Relaxed structures from a DFT study of AlCl3 adsorbed on bare Ir(111)

They can include metastable forms and reference structures, such as a clean host or a free molecule. Learned potentials proposed many of the starting structures, and made any amorphous part.

A slab (AlCl3Ir64), relaxed in r2SCAN+rVV10 with the first 32 atoms held:
68
Lattice="10.8437 0 0 -5.4218 9.3909 0 0 0 28" pbc="T T F"
Ir 0 1.565 5
Ir 2.711 1.565 5
Ir 5.422 1.565 5
Ir 8.133 1.565 5
Ir -1.355 3.913 5
Ir 1.355 3.913 5
Ir 4.066 3.913 5
Ir 6.777 3.913 5
Ir -2.711 6.261 5
Ir 0 6.261 5
Ir 2.711 6.261 5
Ir 5.422 6.261 5
Ir -4.066 8.608 5
Ir -1.355 8.608 5
Ir 1.355 8.608 5
Ir 4.066 8.608 5
Ir 1.355 0.783 7.213
Ir 4.066 0.783 7.213
Ir 6.777 0.783 7.213
Ir 9.488 0.783 7.213
Ir 0 3.13 7.213
Ir 2.711 3.13 7.213
Ir 5.422 3.13 7.213
Ir 8.133 3.13 7.213
Ir -1.355 5.478 7.213
Ir 1.355 5.478 7.213
Ir 4.066 5.478 7.213
Ir 6.777 5.478 7.213
Ir -2.711 7.826 7.213
Ir 0 7.826 7.213
Ir 2.711 7.826 7.213
Ir 5.422 7.826 7.213
Ir 8.148 0 9.361
Ir 1.363 2.349 9.389
Ir 4.078 2.339 9.388
Ir 6.782 2.345 9.383
Ir -1.349 2.365 9.417
Ir -2.703 4.693 9.384
Ir 0.006 4.691 9.375
Ir 2.712 4.7 9.392
Ir 5.425 4.692 9.384
Ir -4.035 7.027 9.417
Ir -1.347 7.045 9.42
Ir 1.328 7.029 9.441
Ir 4.064 7.04 9.387
Ir -5.417 9.383 9.386
Ir -2.693 9.386 9.407
Ir 0.003 9.379 9.411
Ir 0.008 1.55 11.561
Ir 2.704 1.586 11.556
Ir 5.431 1.591 11.557
Ir 8.135 1.561 11.553
Ir -1.351 3.854 11.575
Ir 1.388 3.894 11.555
Ir 4.068 3.915 11.562
Ir 6.744 3.896 11.554
Ir -2.776 6.27 11.586
Ir 2.744 6.253 11.583
Ir 5.408 6.261 11.558
Ir -4.089 8.614 11.557
Ir 4.074 8.617 11.554
Ir -1.377 8.65 11.638
Ir 1.406 8.65 11.584
Ir 0.047 6.255 11.663
Cl -1.419 5.358 13.488
Al 0.674 7.732 13.675
Cl -1.284 8.699 14.145
Cl 1.599 7.055 15.421

A slab (AlCl3Ir64), relaxed in rev-vdW-DF2 with the first 32 atoms held:
68
Lattice="10.9141 0 0 -5.4571 9.4519 0 0 0 28.182" pbc="T T F"
Ir 0 1.575 5.033
Ir 2.729 1.575 5.033
Ir 5.457 1.575 5.033
Ir 8.186 1.575 5.033
Ir -1.364 3.938 5.033
Ir 1.364 3.938 5.033
Ir 4.092 3.938 5.033
Ir 6.821 3.938 5.033
Ir -2.729 6.302 5.033
Ir 0 6.302 5.033
Ir 2.729 6.302 5.033
Ir 5.457 6.302 5.033
Ir -4.092 8.664 5.033
Ir -1.364 8.664 5.033
Ir 1.364 8.664 5.033
Ir 4.092 8.664 5.033
Ir 1.364 0.788 7.26
Ir 4.092 0.788 7.26
Ir 6.821 0.788 7.26
Ir 9.55 0.788 7.26
Ir 0 3.15 7.26
Ir 2.729 3.15 7.26
Ir 5.457 3.15 7.26
Ir 8.186 3.15 7.26
Ir -1.364 5.514 7.26
Ir 1.364 5.514 7.26
Ir 4.092 5.514 7.26
Ir 6.821 5.514 7.26
Ir -2.729 7.877 7.26
Ir 0 7.877 7.26
Ir 2.729 7.877 7.26
Ir 5.457 7.877 7.26
Ir 0.005 0.001 9.447
Ir 4.093 2.36 9.447
Ir 6.829 2.359 9.446
Ir 5.462 4.722 9.444
Ir -4.08 7.083 9.448
Ir -1.361 7.08 9.444
Ir 1.37 7.08 9.442
Ir 4.092 7.082 9.447
Ir 0.005 9.445 9.448
Ir 2.731 9.445 9.449
Ir -1.356 2.377 9.476
Ir 1.364 2.378 9.476
Ir -2.713 4.72 9.466
Ir 0.005 4.722 9.513
Ir 2.723 4.72 9.465
Ir -2.722 9.448 9.45
Ir 0.005 1.538 11.632
Ir 2.746 1.547 11.632
Ir 8.176 1.549 11.629
Ir 5.462 1.568 11.635
Ir 4.124 3.932 11.624
Ir 6.797 3.929 11.624
Ir -2.744 6.327 11.63
Ir 2.747 6.324 11.628
Ir 5.459 6.301 11.633
Ir -4.095 8.661 11.637
Ir -1.358 8.662 11.635
Ir 1.365 8.661 11.637
Ir 4.098 8.66 11.637
Ir -1.4 3.914 11.711
Ir 1.41 3.913 11.712
Ir 0.003 6.334 11.684
Al 0.006 5.512 13.988
Cl -1.675 4.006 14.171
Cl 1.673 3.994 14.175
Cl 0.011 6.813 15.648

A slab (AlCl3Ir64), relaxed in vdW-DF2 with the first 32 atoms held:
68
Lattice="11.2731 0 0 -5.6365 9.7628 0 0 0 29.1088" pbc="T T F"
Ir 0 1.627 5.198
Ir 2.818 1.627 5.198
Ir 5.637 1.627 5.198
Ir 8.455 1.627 5.198
Ir -1.409 4.068 5.198
Ir 1.409 4.068 5.198
Ir 4.227 4.068 5.198
Ir 7.045 4.068 5.198
Ir -2.818 6.509 5.198
Ir 0 6.509 5.198
Ir 2.818 6.509 5.198
Ir 5.637 6.509 5.198
Ir -4.227 8.949 5.198
Ir -1.409 8.949 5.198
Ir 1.409 8.949 5.198
Ir 4.227 8.949 5.198
Ir 1.409 0.814 7.499
Ir 4.227 0.814 7.499
Ir 7.045 0.814 7.499
Ir 9.864 0.814 7.499
Ir 0 3.254 7.499
Ir 2.818 3.254 7.499
Ir 5.637 3.254 7.499
Ir 8.455 3.254 7.499
Ir -1.409 5.695 7.499
Ir 1.409 5.695 7.499
Ir 4.227 5.695 7.499
Ir 7.045 5.695 7.499
Ir -2.818 8.136 7.499
Ir 0 8.136 7.499
Ir 2.818 8.136 7.499
Ir 5.637 8.136 7.499
Ir 5.638 4.88 9.747
Ir -1.406 7.312 9.749
Ir 1.408 7.312 9.747
Ir 4.221 7.317 9.75
Ir 0.002 0.005 9.75
Ir 4.224 2.438 9.752
Ir 7.05 2.437 9.75
Ir -1.404 2.463 9.79
Ir 1.404 2.464 9.791
Ir -2.805 4.879 9.771
Ir 0.001 4.886 9.827
Ir 2.807 4.878 9.77
Ir -4.217 7.319 9.752
Ir -2.813 9.76 9.757
Ir 0.001 9.755 9.754
Ir 2.816 9.756 9.755
Ir 0.001 1.587 12.012
Ir 2.837 1.592 12.013
Ir 5.639 1.62 12.015
Ir 8.441 1.595 12.011
Ir 4.263 4.062 12.001
Ir 7.012 4.059 12
Ir -2.841 6.541 12.004
Ir 2.838 6.537 12.001
Ir 5.635 6.509 12.012
Ir -4.234 8.948 12.017
Ir -1.4 8.941 12.018
Ir 1.402 8.942 12.02
Ir 4.231 8.946 12.017
Ir -1.46 4.038 12.09
Ir 1.465 4.038 12.091
Ir 0.002 6.539 12.113
Al 0 5.743 14.486
Cl -1.707 4.243 14.683
Cl 1.698 4.236 14.687
Cl 0.001 7.114 16.112
